Relaxed structures from a DFT study of an O vacancy near the interface of amorphous Al2O3 on amorphous In3GaZn2O8

They can include metastable forms and reference structures, such as a clean host or a free molecule. Learned potentials proposed many of the starting structures, and made any amorphous part.

A reaction's end (Al52Ga10HIn30O157Zn20, charge +1), relaxed in r2SCAN:
270
Lattice="11 0 0 0 11 0 0 0 26.1985" pbc="T T T"
O 0.338 10.035 0.226
In 8.328 3.49 0.323
O 7.621 9.572 0.303
In 2.592 3.737 0.695
Zn 3.574 0.325 0.76
O 9.382 5.068 1.027
In 3.873 7.61 1.028
O 1.491 7.699 1.115
In 9.464 9.063 1.086
Zn 7.505 0.405 1.175
O 5.98 3.026 1.184
Ga 5.759 4.908 1.204
O 3.944 5.212 1.416
In 0.208 6.041 1.392
O 9.076 2.1 1.676
Zn 10.998 2.372 1.651
O 3.293 9.729 1.81
O 3.286 2.021 1.907
Zn 1.374 9.599 1.978
O 1.04 3.918 2.27
O 6.003 0.061 2.446
O 9.51 7.452 2.389
O 0.861 0.775 2.59
O 6.617 5.752 2.613
O 8.889 10.508 2.571
Zn 8.546 5.699 2.673
In 5.285 1.97 2.874
O 4.043 7.249 3.182
Zn 4.099 5.204 3.445
Ga 2.333 1.541 3.473
Zn 8.866 2.71 3.525
Ga 10.355 0.06 3.556
O 0.619 6.498 3.592
O 0.253 9.402 3.63
In 4.337 9.476 3.602
O 7.175 1.955 3.967
O 9.457 4.476 4.003
O 4.787 3.557 4.132
Ga 10.221 7.694 4.123
O 3.701 0.48 4.229
Zn 2.364 7.137 4.236
In 7.292 10.685 4.233
In 0.667 4.423 4.311
O 6.179 8.921 4.29
O 10.044 1.504 4.6
In 6.42 6.878 4.567
O 2.663 5.296 4.837
O 1.793 2.575 4.897
O 8.562 7.123 4.992
O 2.966 8.749 5.192
Zn 1.182 9.459 5.394
In 6.326 2.921 5.619
O 8.908 10.167 5.576
O 6.87 5.022 5.663
O 10.866 8.068 5.896
O 6.38 0.507 6.027
Zn 4.346 0.537 6.069
In 8.982 4.988 6.06
In 3.119 3.937 6.255
O 0.137 4.846 6.296
O 5.135 6.91 6.26
In 9.173 1.065 6.487
Zn 1.196 1.589 6.531
O 4.526 2.425 6.593
O 8.141 2.976 6.748
In 8.905 8.4 6.854
O 1.18 10.657 6.857
Zn 0.415 6.559 7.08
In 3.903 8.267 7.119
Zn 5.874 5.494 7.323
O 10.63 2.021 7.504
O 4.306 10.311 7.602
O 9.382 6.415 7.653
O 2.136 2.828 7.755
O 1.808 7.767 7.861
O 7.18 8.727 7.979
In 6.452 10.751 8.023
O 4.173 4.73 8.086
Ga 0.946 9.474 8.222
O 8.382 0.556 8.391
In 4.017 2.545 8.704
O 10.19 9.14 8.779
O 5.96 1.712 8.914
In 7.789 2.777 8.854
O 6.835 4.829 8.909
In 0.385 3.022 9.114
O 4.386 8.037 9.236
Zn 8.65 5.597 9.254
O 9.447 3.85 9.717
Zn 2.298 7.505 9.815
O 1.826 9.651 9.842
In 6.577 8.156 9.915
In 3.965 10.11 9.869
O 3.271 1.078 9.999
In 4.827 5.209 10.058
In 9.273 0.077 10.192
O 6.092 10.203 10.188
Ga 10.171 8.047 10.335
O 10.866 1.341 10.381
O 1.837 3.748 10.398
O 8.517 7.195 10.411
O 0.546 6.902 10.612
Zn 1.508 0.437 10.662
O 4.639 3.253 10.719
Zn 5.964 1.643 10.923
O 7.96 1.674 10.88
O 3.215 6.315 11.062
O 6.029 6.491 11.16
O 9.865 9.509 11.515
Ga 3.005 2.756 11.564
In 9.237 2.956 11.861
In 1.433 5.316 11.853
O 3.741 9.535 12.002
Zn 7.885 6.381 12.146
O 2.111 1.296 12.317
In 4.499 7.481 12.3
O 10.836 4.028 12.44
O 7.97 4.533 12.628
O 5.31 1.234 12.681
O 6.26 8.576 12.67
O 2.904 4.087 12.844
Zn 5.527 10.35 12.776
O 10.011 1.391 13.283
Ga 9.927 8.957 13.295
O 8.711 7.556 13.502
Ga 0.831 1.438 13.585
In 2.462 9.473 13.636
O 0.629 8.377 13.73
O 0.925 5.659 14.048
O 3.403 7.541 14.004
Ga 5.891 2.049 14.195
Al 10.959 4.226 14.169
O 5.678 3.897 14.254
Al 7.519 4.208 14.299
Zn 3.845 4.488 14.361
O 7.701 2.409 14.47
In 7.143 8.52 14.57
O 1.307 10.949 14.564
O 0.928 2.872 14.726
O 6.346 10.461 14.663
O 9.398 9.915 14.816
Al 0.753 7.098 14.955
O 9.464 4.473 15.103
In 9.146 1.069 15.201
O 7.287 5.693 15.376
O 3.065 9.397 15.727
Al 3.637 7.645 15.843
O 5.242 1.579 15.922
O 4.043 5.776 15.893
O 10.211 7.26 15.87
O 5.618 7.688 15.937
Al 8.973 5.981 15.976
O 1.92 6.904 16.235
Al 6.14 0.073 16.276
O 3.002 3.532 16.265
Al 9.759 8.964 16.311
Al 1.81 10.534 16.253
Al 5.76 5.86 16.386
Al 1.225 2.639 16.48
O 8.074 8.461 16.626
O 10.393 2.05 16.687
Al 2.369 5.198 16.672
O 7.823 0.393 16.787
O 2.068 1.149 16.866
Al 4.535 2.885 16.935
O 0.28 9.735 16.932
O 0.643 4.314 17.031
O 5.727 4.195 17.225
Al 9.781 3.597 17.344
O 5.489 9.87 17.394
Al 6.52 8.294 17.473
O 8.898 5.191 17.57
O 8.039 2.906 17.79
O 3.852 7.764 17.863
O 6.609 6.418 17.975
Al 7.263 4.473 18.1
O 2.57 10.282 18.23
Al 7.91 1.254 18.322
Al 4.063 9.425 18.317
O 4.194 2.069 18.443
O 2.538 5.302 18.429
Al 2.543 1.158 18.69
Al 0.816 9.638 18.668
O 1.415 2.571 18.807
Al 2.683 6.965 18.919
Al 1.1 4.37 19.061
O 6.455 0.676 19.172
O 10.194 3.509 19.163
O 1.317 8.023 19.171
O 6.788 8.582 19.238
O 10.122 9.105 19.252
O 9.3 0.909 19.366
Al 10.866 1.865 19.533
O 0.057 5.77 19.474
O 0.741 0.204 19.584
Al 7.201 6.87 19.669
O 7.504 4.727 19.875
Al 9.437 5.052 19.919
Al 10.644 7.462 19.897
Al 5.043 1.613 19.957
O 8.906 6.821 20.007
O 4.5 9.409 20.123
Al 9.457 10.371 20.249
Al 6.355 10.056 20.265
O 3.329 0.933 20.39
O 3.42 6.761 20.514
O 1.855 4.282 20.892
O 5.93 6.414 20.875
O 5.807 2.942 21.015
O 7.943 10.225 21.058
Al 4.791 7.807 21.216
O 0.397 1.915 21.287
Al 6.262 4.691 21.283
O 5.543 0.434 21.379
Al 0.901 0.196 21.473
Al 3.766 10.542 21.452
O 9.791 4.673 21.625
Al 2.854 5.529 21.638
O 0.077 7.486 21.622
O 2.065 9.849 21.572
O 10.364 10.396 21.745
O 6.118 8.817 21.945
Al 1.335 3.105 22.098
Al 6.466 1.74 22.285
Al 1.641 8.176 22.393
O 4.229 4.732 22.488
Al 0.015 5.814 22.526
O 3.606 8.19 22.547
Al 7.516 9.574 22.642
O 8.121 2.335 22.69
O 1.793 6.334 22.787
O 7.149 4.899 22.898
O 2.711 2.373 23.029
Al 8.815 4.117 22.998
O 0.591 4.073 23.33
O 3.956 10.868 23.284
O 0.955 0.396 23.44
Al 10.401 9.982 23.439
O 7.045 0.121 23.538
H 4.547 5.818 23.5
O 8.909 8.889 23.505
Al 4.077 3.336 23.577
O 5.536 2.337 23.7
O 9.687 5.93 23.754
Al 2.601 0.791 23.881
O 0.691 8.796 23.868
O 5.01 6.465 24.132
Al 8.436 1.397 24.211
Al 4.145 8.073 24.182
Al 5.417 10.851 24.33
Al 6.64 5.781 24.369
Al 9.184 7.408 24.498
O 9.777 0.293 24.576
O 9.339 3.395 24.596
O 5.487 9.121 24.711
Al 0.082 3.813 24.98
O 7.479 7.177 25.05
O 4.027 3.377 25.349
O 2.834 8.198 25.277
Al 0.475 0.581 25.378
O 2.287 0.604 25.558
O 7.434 1.771 25.637
Al 5.641 2.43 25.638
Al 1.056 8.404 25.628
O 6.61 4.648 25.698
O 5.083 0.725 25.8
O 10.296 7.712 25.824
O 0.368 2.292 25.892
O 1.074 4.91 25.949
Al 6.467 8.377 26.006

A reaction's end (Al52Ga10HIn30O157Zn20, charge +1), relaxed in r2SCAN:
270
Lattice="11 0 0 0 11 0 0 0 26.1985" pbc="T T T"
O 0.417 10.164 0.192
In 8.433 3.447 0.266
O 7.555 9.453 0.255
In 2.455 3.577 0.495
Zn 3.559 0.371 0.754
O 4.021 5.326 0.793
Zn 6.956 0.195 0.872
O 9.449 5.123 0.912
In 3.903 7.753 1.018
In 9.416 9.153 1.121
O 5.885 2.97 1.179
Ga 5.822 4.839 1.194
O 1.502 7.802 1.153
In 0.27 6.105 1.379
Zn 0.027 2.497 1.637
O 9.164 2.241 1.737
O 3.27 9.797 1.831
O 3.256 2.065 1.892
Zn 1.339 9.694 1.97
O 1.118 4.007 2.253
O 9.443 7.503 2.41
O 5.873 0.026 2.476
O 0.843 0.854 2.579
O 6.635 5.717 2.575
Zn 8.586 5.701 2.571
O 8.839 10.559 2.578
In 5.236 1.977 2.89
O 3.987 7.098 3.107
Ga 10.325 0.143 3.499
Ga 2.302 1.621 3.471
Zn 8.818 2.753 3.551
O 0.587 6.54 3.575
O 0.216 9.472 3.619
In 4.345 9.577 3.595
Zn 4.206 5.303 3.713
O 7.125 1.962 3.952
O 9.449 4.526 3.988
O 4.778 3.6 4.094
Ga 10.189 7.744 4.114
O 3.676 0.567 4.231
Zn 2.324 7.177 4.178
In 7.296 10.704 4.205
In 0.659 4.471 4.289
O 6.164 8.924 4.252
O 10 1.527 4.615
In 6.491 6.909 4.579
O 1.751 2.628 4.907
O 2.623 5.368 4.932
O 8.564 7.151 5.034
O 2.973 8.783 5.114
Zn 1.177 9.495 5.356
In 6.295 2.922 5.626
O 8.848 10.169 5.612
O 6.861 5.028 5.652
O 10.87 8.097 5.877
O 6.325 0.523 6.001
Zn 4.295 0.588 6.086
In 8.979 4.99 6.06
O 5.099 6.894 6.2
O 0.139 4.848 6.293
In 2.995 3.998 6.359
In 9.154 1.062 6.495
Zn 1.148 1.606 6.519
O 4.469 2.491 6.575
O 8.115 2.978 6.741
O 1.179 10.672 6.836
In 8.91 8.414 6.879
Zn 0.41 6.577 7.05
In 3.893 8.274 7.077
Zn 5.836 5.497 7.308
O 10.597 2.038 7.513
O 4.277 10.316 7.577
O 9.385 6.414 7.65
O 2.1 2.789 7.796
O 1.813 7.78 7.823
O 7.145 8.713 7.957
In 6.43 10.743 7.991
O 4.135 4.754 8.108
Ga 0.942 9.482 8.197
O 8.355 0.546 8.39
In 4.001 2.541 8.712
In 7.765 2.775 8.849
O 10.186 9.133 8.753
O 5.939 1.709 8.887
O 6.809 4.836 8.888
In 0.355 3.007 9.147
Zn 8.632 5.594 9.245
O 4.371 8.038 9.201
O 9.416 3.844 9.714
Zn 2.3 7.499 9.784
O 1.812 9.647 9.822
In 6.559 8.158 9.901
In 3.95 10.098 9.86
O 3.269 1.066 10.008
In 4.824 5.201 10.074
In 9.246 0.072 10.193
O 6.075 10.207 10.161
Ga 10.167 8.043 10.316
O 10.854 1.314 10.377
O 1.84 3.74 10.392
O 8.507 7.2 10.391
O 0.542 6.895 10.574
Zn 1.502 0.424 10.667
O 4.633 3.241 10.717
Zn 5.942 1.605 10.909
O 7.934 1.663 10.871
O 3.208 6.32 11.052
O 6.016 6.504 11.151
O 9.859 9.503 11.499
Ga 2.997 2.75 11.573
In 1.427 5.315 11.831
In 9.196 2.95 11.869
O 3.717 9.534 12
Zn 7.874 6.388 12.131
O 2.091 1.294 12.32
In 4.483 7.484 12.301
O 10.833 3.999 12.392
O 7.918 4.529 12.576
O 5.289 1.231 12.679
O 6.237 8.582 12.669
O 2.897 4.091 12.84
Zn 5.497 10.349 12.805
O 9.988 1.385 13.28
Ga 9.91 8.962 13.286
O 8.691 7.565 13.479
Ga 0.807 1.433 13.585
In 2.443 9.472 13.644
O 0.612 8.379 13.72
O 0.896 5.663 13.998
O 3.39 7.534 14.007
Al 10.936 4.225 14.118
Ga 5.873 2.059 14.188
O 5.666 3.904 14.242
Al 7.516 4.221 14.27
O 7.686 2.413 14.445
Zn 3.837 4.505 14.357
In 7.121 8.499 14.573
O 1.289 10.952 14.575
O 0.896 2.881 14.718
O 6.337 10.449 14.667
O 9.393 9.916 14.811
Al 0.732 7.086 14.934
O 9.418 4.507 14.974
In 9.117 1.07 15.201
O 7.264 5.706 15.348
O 3.033 9.386 15.727
O 10.188 7.246 15.849
O 5.226 1.572 15.91
O 4.032 5.764 15.902
Al 8.961 5.95 15.941
Al 3.619 7.635 15.851
O 5.602 7.68 15.941
O 1.897 6.876 16.215
Al 6.125 0.064 16.279
O 2.978 3.518 16.27
Al 9.744 8.952 16.299
Al 1.782 10.525 16.269
Al 5.755 5.848 16.386
Al 1.19 2.637 16.468
O 8.059 8.47 16.62
O 10.357 2.058 16.687
Al 2.354 5.184 16.682
O 7.805 0.396 16.791
O 2.018 1.146 16.885
Al 4.521 2.872 16.932
O 0.252 9.721 16.952
O 0.618 4.291 17.069
O 5.723 4.176 17.218
Al 9.761 3.558 17.443
O 5.473 9.858 17.393
O 8.875 5.141 17.519
Al 6.515 8.281 17.479
O 3.826 7.762 17.849
O 8.021 2.874 17.861
O 6.607 6.402 17.968
Al 7.249 4.452 18.12
O 2.551 10.27 18.232
Al 4.053 9.417 18.328
Al 7.903 1.212 18.352
O 4.187 2.033 18.431
O 2.525 5.298 18.433
Al 2.527 1.145 18.702
Al 0.798 9.621 18.692
O 1.4 2.555 18.857
Al 2.678 6.961 18.921
Al 1.102 4.363 19.093
O 6.456 0.608 19.189
O 10.165 3.489 19.244
O 1.3 7.998 19.172
O 6.798 8.554 19.237
O 10.126 9.088 19.308
O 9.3 0.884 19.397
O 0.031 5.737 19.52
O 0.733 0.18 19.63
Al 10.864 1.844 19.587
Al 7.198 6.829 19.679
Al 5.044 1.556 19.937
O 7.482 4.739 19.891
Al 10.647 7.44 19.937
Al 9.412 5.045 20.012
O 8.903 6.814 20.044
O 4.497 9.381 20.127
Al 6.369 9.998 20.293
Al 9.476 10.358 20.3
O 3.34 0.894 20.386
O 3.427 6.773 20.5
O 1.873 4.298 20.884
O 5.921 6.411 20.87
O 5.856 2.862 20.959
O 7.959 10.197 21.098
Al 4.796 7.789 21.218
O 0.4 1.905 21.329
Al 6.104 4.673 21.32
O 5.536 0.368 21.396
Al 0.91 0.183 21.529
Al 3.768 10.508 21.472
Al 2.937 5.513 21.623
O 2.071 9.829 21.601
O 9.732 4.713 21.741
O 0.119 7.442 21.659
O 10.373 10.386 21.809
O 6.144 8.779 21.921
Al 1.384 3.101 22.083
Al 6.443 1.685 22.236
O 4.373 4.64 22.256
Al 1.689 8.155 22.422
Al 0.121 5.785 22.568
O 3.652 8.186 22.568
O 8.123 2.169 22.66
Al 7.542 9.477 22.658
O 1.902 6.323 22.789
O 2.792 2.394 22.947
Al 8.692 3.892 22.9
O 7.122 4.814 22.885
O 0.684 4.086 23.301
O 3.952 10.882 23.312
O 1.008 0.437 23.48
Al 4.157 3.372 23.481
O 8.936 8.8 23.535
Al 10.406 9.924 23.491
O 7.045 0.001 23.588
O 5.59 2.326 23.671
Al 2.648 0.882 23.883
O 0.728 8.791 23.887
O 10.12 5.938 24.048
Al 8.361 1.22 24.198
Al 4.147 7.871 24.201
Al 5.398 10.731 24.327
Al 6.551 5.677 24.364
O 9.304 3.472 24.518
O 4.968 6.353 24.457
O 9.793 0.277 24.579
Al 9.263 7.344 24.588
O 5.484 9.014 24.666
Al 10.958 4.191 24.89
O 7.544 7.018 25.03
Al 0.489 0.733 25.345
O 4.026 3.32 25.256
O 2.854 8.233 25.298
O 2.328 0.868 25.577
O 7.455 1.72 25.645
Al 5.676 2.462 25.588
O 6.64 4.473 25.669
Al 1.083 8.492 25.658
O 5.175 0.662 25.822
O 0.357 2.494 25.847
O 1.141 5.044 25.923
O 10.297 7.854 25.913
Al 6.454 8.204 25.921
H 4.106 5.431 26.013

A reaction's end (Al52Ga10HIn30O157Zn20, charge +1), relaxed in r2SCAN:
270
Lattice="11 0 0 0 11 0 0 0 26.1985" pbc="T T T"
O 0.333 10.039 0.237
O 7.484 9.409 0.276
In 8.373 3.455 0.374
In 2.605 3.785 0.644
Zn 6.929 0.184 0.846
Zn 3.521 0.41 0.796
O 9.329 5.141 0.977
In 3.806 7.546 1.045
O 1.481 7.684 1.117
In 9.382 9.097 1.08
O 5.986 3.026 1.244
Ga 5.782 4.907 1.209
O 3.962 5.218 1.402
In 0.181 6.049 1.401
Zn 0.101 2.458 1.649
O 9.233 2.211 1.743
O 3.281 9.751 1.773
O 3.273 2.081 1.904
Zn 1.366 9.584 1.978
O 1.087 4.03 2.265
O 9.498 7.485 2.393
O 5.875 0.044 2.461
O 0.882 0.815 2.56
O 6.62 5.778 2.6
O 8.853 10.514 2.559
Zn 8.551 5.724 2.677
In 5.261 1.99 2.922
O 4.009 7.258 3.182
Ga 10.343 0.112 3.462
Ga 2.323 1.574 3.481
Zn 4.082 5.228 3.455
Zn 8.866 2.724 3.558
O 0.604 6.542 3.61
O 0.247 9.448 3.621
In 4.333 9.503 3.571
O 7.162 1.953 3.957
O 9.458 4.506 4.007
Ga 10.206 7.741 4.125
O 3.685 0.514 4.222
O 4.772 3.59 4.158
O 6.178 8.929 4.247
In 7.306 10.692 4.193
In 0.665 4.472 4.319
Zn 2.344 7.174 4.262
O 10.043 1.486 4.601
In 6.428 6.899 4.577
O 1.775 2.614 4.89
O 2.655 5.333 4.857
O 8.558 7.139 5
O 2.965 8.795 5.185
Zn 1.169 9.505 5.382
In 6.327 2.915 5.633
O 8.86 10.159 5.606
O 6.866 5.029 5.662
O 10.86 8.105 5.899
O 6.355 0.503 6.001
Zn 4.331 0.54 6.066
In 8.977 5.003 6.066
In 3.122 3.954 6.255
O 0.13 4.865 6.307
O 5.135 6.93 6.261
In 9.181 1.05 6.486
Zn 1.184 1.614 6.524
O 4.517 2.43 6.591
O 8.143 2.973 6.739
In 8.891 8.412 6.868
O 1.172 10.681 6.861
Zn 0.407 6.586 7.074
In 3.896 8.285 7.117
Zn 5.87 5.506 7.322
O 10.619 2.041 7.5
O 4.295 10.325 7.606
O 9.375 6.431 7.658
O 2.132 2.841 7.75
O 1.806 7.783 7.855
O 7.164 8.732 7.995
In 6.445 10.758 8.007
O 4.173 4.739 8.085
Ga 0.94 9.487 8.217
O 8.375 0.559 8.388
In 4.011 2.549 8.702
In 7.789 2.777 8.847
O 10.186 9.152 8.785
O 5.956 1.718 8.901
O 6.834 4.831 8.903
In 0.381 3.03 9.113
O 4.373 8.051 9.239
Zn 8.642 5.604 9.256
O 9.441 3.856 9.713
Zn 2.3 7.51 9.811
O 1.818 9.661 9.84
In 6.568 8.174 9.933
In 3.955 10.121 9.872
O 3.26 1.09 10.004
In 4.831 5.205 10.06
In 9.267 0.073 10.187
O 6.079 10.224 10.191
Ga 10.17 8.05 10.337
O 10.855 1.346 10.376
O 1.838 3.746 10.394
O 8.514 7.202 10.415
O 0.547 6.906 10.607
Zn 1.495 0.44 10.663
O 4.64 3.25 10.717
Zn 5.962 1.627 10.914
O 7.955 1.67 10.873
O 3.213 6.313 11.059
O 6.025 6.493 11.159
O 9.862 9.511 11.519
Ga 3.004 2.748 11.559
In 1.432 5.312 11.846
In 9.231 2.952 11.853
O 3.73 9.536 12.007
Zn 7.883 6.377 12.143
O 2.102 1.292 12.319
In 4.49 7.481 12.298
O 10.835 4.017 12.428
O 7.96 4.527 12.617
O 5.305 1.232 12.679
O 6.253 8.577 12.662
O 2.898 4.079 12.842
Zn 5.517 10.349 12.78
O 10.002 1.386 13.281
Ga 9.918 8.957 13.298
O 8.701 7.556 13.501
Ga 0.82 1.434 13.584
In 2.454 9.471 13.644
O 0.62 8.377 13.736
O 0.911 5.658 14.034
O 3.4 7.541 14.008
Ga 5.881 2.049 14.194
Al 10.947 4.223 14.155
O 5.672 3.896 14.254
Al 7.517 4.206 14.293
Zn 3.838 4.489 14.357
O 7.692 2.405 14.469
In 7.128 8.504 14.573
O 1.3 10.95 14.571
O 0.913 2.871 14.725
O 6.33 10.443 14.667
O 9.395 9.912 14.823
Al 0.741 7.09 14.953
O 9.449 4.476 15.076
In 9.135 1.064 15.198
O 7.276 5.695 15.366
O 3.049 9.389 15.739
Al 3.625 7.636 15.849
O 5.231 1.568 15.92
O 4.034 5.766 15.895
O 10.199 7.25 15.87
O 5.606 7.681 15.941
Al 8.963 5.969 15.972
O 1.909 6.89 16.231
Al 6.127 0.059 16.279
O 2.989 3.52 16.269
Al 9.749 8.954 16.315
Al 1.792 10.526 16.259
Al 5.753 5.849 16.384
Al 1.212 2.632 16.474
O 8.063 8.457 16.632
O 10.377 2.044 16.691
Al 2.363 5.189 16.681
O 7.811 0.386 16.784
O 2.045 1.14 16.882
Al 4.526 2.875 16.933
O 0.271 9.721 16.946
O 0.635 4.298 17.046
O 5.718 4.183 17.22
Al 9.768 3.583 17.367
O 5.481 9.857 17.408
Al 6.512 8.273 17.483
O 8.881 5.172 17.561
O 8.023 2.894 17.806
O 3.84 7.751 17.872
O 6.597 6.407 17.97
Al 7.245 4.461 18.113
Al 7.905 1.24 18.318
Al 4.055 9.408 18.33
O 2.565 10.274 18.255
O 4.188 2.057 18.442
O 2.535 5.292 18.437
Al 2.538 1.153 18.698
Al 0.813 9.621 18.685
O 1.408 2.56 18.84
Al 2.692 6.949 18.947
Al 1.097 4.363 19.071
O 6.448 0.651 19.161
O 10.172 3.49 19.177
O 1.319 8.004 19.188
O 6.775 8.554 19.252
O 10.124 9.083 19.267
O 9.278 0.889 19.383
Al 10.85 1.851 19.544
O 0.038 5.749 19.466
O 0.714 0.189 19.6
Al 7.193 6.825 19.681
O 7.466 4.747 19.882
Al 9.414 5.04 19.934
Al 10.64 7.437 19.902
Al 5.04 1.59 19.951
O 8.902 6.813 20.014
O 4.516 9.389 20.147
Al 6.349 10.06 20.221
Al 9.444 10.343 20.254
O 3.344 0.912 20.39
O 3.439 6.751 20.534
O 1.853 4.3 20.905
O 5.931 6.426 20.897
O 5.861 2.888 20.975
O 7.92 10.155 21.046
O 0.38 1.908 21.297
Al 6.133 4.686 21.338
Al 4.806 7.797 21.264
O 5.57 0.394 21.382
Al 0.859 0.185 21.489
Al 3.737 10.509 21.453
O 9.788 4.666 21.632
O 0.088 7.445 21.63
O 2.027 9.845 21.561
Al 2.921 5.502 21.663
O 10.321 10.387 21.771
Al 1.328 3.107 22.084
O 6.082 8.768 22.115
Al 6.537 1.718 22.205
O 4.356 4.616 22.321
Al 1.628 8.164 22.385
Al 0.046 5.781 22.53
O 3.565 8.228 22.535
Al 7.524 9.54 22.648
O 8.142 2.326 22.686
O 1.836 6.315 22.802
O 7.118 4.853 22.908
O 2.704 2.399 23.022
Al 8.804 4.14 23.009
O 0.59 4.065 23.322
O 3.911 10.911 23.257
O 0.927 0.401 23.443
O 7.094 0.086 23.546
Al 4.123 3.319 23.515
O 8.902 8.845 23.524
Al 10.375 9.955 23.464
O 5.506 2.142 23.666
O 9.718 5.881 23.777
Al 2.559 0.821 23.857
O 0.68 8.785 23.867
Al 5.409 0.153 24.187
Al 8.483 1.435 24.226
Al 4.037 7.912 24.152
Al 6.508 5.721 24.35
O 5.015 6.541 24.367
Al 9.168 7.35 24.514
O 9.774 0.276 24.608
O 9.335 3.344 24.598
O 5.242 9.273 24.866
Al 0.076 3.818 24.966
O 7.478 7.066 25.041
O 4.06 3.364 25.294
O 2.802 8.231 25.299
Al 0.474 0.578 25.394
O 2.304 0.601 25.54
O 7.436 1.762 25.649
Al 1.021 8.414 25.638
H 4.617 9.539 25.571
Al 5.689 2.541 25.677
O 6.563 4.502 25.652
O 10.262 7.737 25.837
O 5.149 0.747 25.854
O 0.41 2.305 25.873
O 1.058 4.928 25.931
Al 6.382 8.143 25.986
